Relaxed structures: KVCl6

In KVCl6, a fraction x of the K atoms was replaced by Rb. Every composition used one cell of 24 atoms with 3 of these sites, and the atoms and the lattice relaxed.

KVCl6 (Imm2), relaxed in PBEsol (VASP):
{"group": "Imm2", "cell": {"a": 6.769, "b": 6.791, "c": 9.556}, "sites": [["Cl", "2b", 0, 0.5, 0.5144], ["Cl", "2b", 0, 0.5, 0.9858], ["Cl", "8e", 0.2354, 0.2653, 0.75], ["K", "2a", 0, 0, 0.9996], ["V", "2b", 0, 0.5, 0.7502]]}

RbVCl6 (Imm2), relaxed in PBEsol (VASP):
{"group": "Imm2", "cell": {"a": 6.883, "b": 6.909, "c": 9.719}, "sites": [["Cl", "2b", 0, 0.5, 0.5182], ["Cl", "2b", 0, 0.5, 0.982], ["Cl", "8e", 0.2316, 0.2692, 0.75], ["Rb", "2a", 0, 0, 0.9995], ["V", "2b", 0, 0.5, 0.7502]]}
